Relaxed structures: Fm-3m TiN(100) on P-43m Cu3VS4(110)

9 cells of TiN(100) on 2 of Cu3VS4(110), with [02-1] along [1-11]; the film is strained by +3.0% and −2.8% in the plane and +0.1% along its normal. The learned potential PET-MAD placed the film on the substrate, for up to three pairs of terminations. DFT then relaxed up to 6 Å on each side of the interface, with the rest of the substrate held and the rest of the film rigid, and the same atoms of each slab alone.

The interface (36 Cu, 54 N, 48 S, 54 Ti and 12 V atoms), relaxed in r2SCAN+rVV10:
204
Lattice="5.3421 7.5549 0 -5.3421 7.5549 0 0 0 50.4" pbc="T T F"
S -1.387 7.675 7.51
S 3.956 7.675 7.51
Cu -2.44 9.541 7.872
Cu 2.902 9.541 7.872
Cu 0 0.023 9.321
S -3.916 5.793 9.282
S 1.426 5.793 9.282
V -2.674 7.538 9.316
V 2.669 7.538 9.316
Cu 0 7.578 9.321
S -3.98 9.416 9.405
S 1.362 9.416 9.405
S -1.402 7.523 11.122
S 3.94 7.523 11.122
Cu -2.714 5.657 11.21
Cu 2.628 5.657 11.21
Cu -2.647 9.424 11.248
Cu 2.695 9.424 11.248
S -1.4 3.78 11.326
S -1.4 11.335 11.326
S 1.397 1.975 13.125
V -2.671 3.777 13.125
Cu 0 3.777 13.125
V 2.671 3.777 13.125
S -3.945 5.579 13.125
S 1.397 5.58 13.125
S 1.397 9.53 13.125
Cu 0 11.332 13.125
S -1.397 3.777 14.927
S -1.397 11.332 14.927
Cu -2.671 5.666 15.014
Cu 2.671 5.666 15.014
Cu -2.671 9.444 15.014
Cu 2.671 9.444 15.014
S -1.397 7.555 15.101
S 3.945 7.555 15.101
Cu 0 0 16.903
S -3.945 5.753 16.903
S 1.397 5.753 16.903
V -2.671 7.555 16.903
Cu 0 7.555 16.903
V 2.671 7.555 16.903
S -3.945 9.357 16.903
S 1.397 9.357 16.903
S -1.397 7.555 18.705
S 3.945 7.555 18.705
Cu -2.671 5.666 18.791
Cu 2.671 5.666 18.791
Cu -2.671 9.444 18.791
Cu 2.671 9.444 18.791
S -1.397 3.777 18.878
S -1.397 11.332 18.878
S 1.397 1.975 20.68
V -2.671 3.777 20.68
Cu 0 3.777 20.68
V 2.671 3.777 20.68
S -3.945 5.579 20.68
S 1.397 5.58 20.68
S 1.397 9.53 20.68
Cu 0 11.332 20.68
S -1.397 3.777 22.482
S -1.397 11.332 22.482
Cu -2.671 5.666 22.569
Cu 2.671 5.666 22.569
Cu -2.671 9.444 22.569
Cu 2.671 9.444 22.569
S -1.397 7.555 22.656
S 3.945 7.555 22.656
Cu 0.007 7.55 24.43
V 2.665 7.562 24.448
S -3.946 9.353 24.444
S 1.376 9.359 24.404
S -3.912 5.756 24.517
S 1.397 5.757 24.474
V -2.657 7.562 24.465
Cu 0.005 15.097 24.467
S -1.347 7.605 26.244
S 3.929 7.596 26.257
Cu -2.613 9.497 26.276
Cu 2.65 9.484 26.254
S -1.395 11.437 26.32
S -1.372 3.792 26.364
Cu -2.594 5.73 26.424
Cu 2.629 5.737 26.405
Cu 0.088 11.514 28.04
Cu 0.072 3.641 28.12
S 1.33 9.6 28.081
S -3.791 9.491 28.208
V -2.603 11.302 28.173
V 2.7 11.252 28.166
S 1.388 5.526 28.374
S -3.708 5.644 28.468
S -1.226 11.327 29.839
S -1.369 3.298 29.86
Cu -2.454 5.26 30.294
Cu 2.174 4.974 30.374
N -2.046 5.558 32.181
N 2.093 4.694 32.254
N 4.489 6.38 32.278
N 0.325 7.221 32.278
N -3.826 8.056 32.269
N 2.715 8.877 32.276
N -1.441 9.698 32.331
N 0.941 11.392 32.286
Ti -1.102 11.775 32.349
Ti -0.545 0.911 32.432
N -0.219 2.996 32.378
Ti -2.333 3.345 32.373
Ti 0.027 5.131 32.402
Ti -4.168 6.005 32.396
Ti 2.423 6.875 32.415
Ti -1.736 7.671 32.419
Ti 0.63 9.296 32.42
Ti -3.532 10.092 32.43
N -0.553 0.908 34.407
N 1.825 2.584 34.405
Ti -0.249 3.034 34.447
N -2.334 3.426 34.397
Ti 2.122 4.694 34.415
N 0.041 5.112 34.385
Ti -2.047 5.507 34.424
N -4.12 5.952 34.383
Ti 4.476 6.335 34.436
N 2.411 6.797 34.394
Ti 0.327 7.188 34.439
N -1.743 7.624 34.394
Ti -3.818 8.038 34.448
N 0.637 9.304 34.399
Ti 0.937 11.422 34.42
N -1.142 11.819 34.395
Ti 2.714 8.904 34.455
Ti -1.433 9.742 34.452
Ti -0.549 0.909 36.509
Ti 1.824 2.587 36.504
Ti -2.335 3.416 36.498
N 2.119 4.686 36.537
Ti 0.031 5.112 36.493
N -2.04 5.524 36.533
Ti -4.112 5.95 36.492
N 4.496 6.362 36.548
Ti 2.419 6.788 36.5
N 0.337 7.205 36.55
Ti -1.741 7.633 36.502
Ti 0.632 9.299 36.506
N 0.933 11.401 36.547
Ti -1.146 11.816 36.5
N -0.257 3.011 36.557
N -3.818 8.045 36.554
N 2.712 8.879 36.555
N -1.443 9.726 36.556
N -0.551 0.909 38.623
N 1.823 2.588 38.623
N -2.332 3.427 38.623
N 0.042 5.106 38.623
N -4.113 5.945 38.623
N 2.416 6.785 38.623
N -1.739 7.624 38.623
N 0.636 9.303 38.623
N -1.145 11.821 38.623
Ti -0.257 3.008 38.65
Ti 2.118 4.687 38.65
Ti -2.038 5.526 38.65
Ti 4.492 6.366 38.65
Ti 0.337 7.205 38.65
Ti -3.818 8.045 38.65
Ti 2.711 8.884 38.65
Ti -1.444 9.724 38.65
Ti 0.93 11.402 38.65
Ti -0.554 0.907 40.731
Ti 1.821 2.586 40.731
N -0.255 3.006 40.75
Ti -2.334 3.425 40.731
N 2.119 4.685 40.75
Ti 0.04 5.104 40.731
N -2.036 5.524 40.75
Ti -4.115 5.944 40.731
N 4.493 6.363 40.75
Ti 2.414 6.783 40.731
N 0.338 7.203 40.75
Ti -1.741 7.623 40.731
N -3.817 8.042 40.75
N 2.712 8.882 40.75
Ti 0.633 9.302 40.731
N -1.443 9.721 40.75
N 0.932 11.4 40.75
Ti -1.147 11.82 40.731
Ti -0.255 3.005 42.729
Ti 2.119 4.684 42.729
Ti -2.036 5.523 42.729
Ti 4.493 6.363 42.729
Ti 0.338 7.202 42.729
Ti -3.817 8.042 42.729
Ti 2.713 8.881 42.729
Ti -1.442 9.72 42.729
Ti 0.932 11.399 42.729
N -0.551 0.908 42.907
N 1.823 2.587 42.907
N -2.332 3.427 42.907
N 0.043 5.106 42.907
N -4.113 5.945 42.907
N 2.417 6.784 42.907
N -1.738 7.624 42.907
N 0.636 9.303 42.907
N -1.145 11.821 42.907

The strained slab of Fm-3m TiN(100) alone (54 N and 54 Ti atoms), relaxed in r2SCAN+rVV10:
108
Lattice="5.3421 7.5549 0 -5.3421 7.5549 0 0 0 24" pbc="T T F"
N -0.251 2.998 6.674
N 2.123 4.677 6.674
N -2.032 5.516 6.674
N 0.342 7.195 6.674
N -3.813 8.034 6.674
N 2.717 8.874 6.674
N -1.438 9.713 6.674
N 0.936 11.392 6.674
N -0.845 13.911 6.674
Ti -0.548 0.899 6.846
Ti -2.329 3.417 6.846
Ti 0.045 5.096 6.846
Ti -4.109 5.936 6.846
Ti 2.42 6.775 6.846
Ti -1.735 7.614 6.846
Ti 0.639 9.293 6.846
Ti -3.516 10.133 6.846
Ti -1.141 11.812 6.846
N -0.548 0.899 8.82
N -2.328 3.418 8.82
N 0.046 5.096 8.82
N -4.109 5.936 8.82
N 2.42 6.775 8.82
N -1.735 7.615 8.82
N 0.639 9.294 8.82
N -3.515 10.133 8.82
N -1.141 11.812 8.82
Ti -0.251 2.998 8.864
Ti 2.123 4.677 8.864
Ti -2.032 5.516 8.864
Ti 0.343 7.195 8.864
Ti -3.812 8.035 8.863
Ti 2.717 8.874 8.863
Ti -1.438 9.714 8.864
Ti 0.936 11.392 8.864
Ti -0.845 13.911 8.864
Ti -0.547 0.899 10.916
Ti -2.328 3.418 10.916
Ti 0.046 5.097 10.916
Ti -4.109 5.936 10.916
Ti 2.421 6.776 10.916
Ti -1.734 7.615 10.916
Ti 0.64 9.294 10.916
Ti -3.515 10.133 10.916
Ti -1.141 11.812 10.916
N -0.251 2.998 10.973
N 2.124 4.677 10.973
N -2.031 5.516 10.973
N 0.343 7.195 10.973
N -3.812 8.035 10.973
N 2.717 8.874 10.973
N -1.438 9.713 10.973
N 0.937 11.392 10.973
N -0.844 13.911 10.973
N -0.546 0.9 13.043
N -2.327 3.418 13.043
N 0.048 5.097 13.043
N -4.108 5.936 13.043
N 2.422 6.776 13.043
N -1.733 7.615 13.043
N 0.641 9.294 13.043
N -3.514 10.133 13.043
N -1.14 11.812 13.043
Ti -0.251 2.999 13.071
Ti 2.123 4.678 13.071
Ti -2.032 5.517 13.071
Ti 0.342 7.196 13.071
Ti -3.813 8.036 13.071
Ti 2.717 8.875 13.071
Ti -1.438 9.715 13.071
Ti 0.936 11.393 13.071
Ti -0.845 13.912 13.071
Ti -0.548 0.898 15.151
N -0.25 2.997 15.17
Ti -2.329 3.417 15.151
N 2.124 4.676 15.17
Ti 0.045 5.095 15.151
N -2.031 5.515 15.17
Ti -4.11 5.935 15.151
Ti 2.42 6.774 15.151
N 0.343 7.194 15.17
Ti -1.735 7.614 15.151
N -3.812 8.033 15.17
N 2.718 8.873 15.17
Ti 0.639 9.293 15.151
N -1.437 9.712 15.17
Ti -3.516 10.132 15.151
N 0.937 11.391 15.17
Ti -1.142 11.811 15.151
N -0.844 13.909 15.17
Ti -0.25 2.996 17.149
Ti 2.124 4.675 17.149
Ti -2.031 5.514 17.149
Ti 0.344 7.193 17.149
Ti -3.811 8.033 17.149
Ti 2.718 8.872 17.149
Ti -1.437 9.711 17.149
Ti 0.937 11.39 17.149
Ti -0.844 13.909 17.149
N -0.546 0.899 17.328
N -2.326 3.418 17.328
N 0.048 5.096 17.328
N -4.107 5.936 17.328
N 2.422 6.775 17.328
N -1.733 7.615 17.328
N 0.641 9.294 17.328
N -3.514 10.133 17.328
N -1.139 11.812 17.328
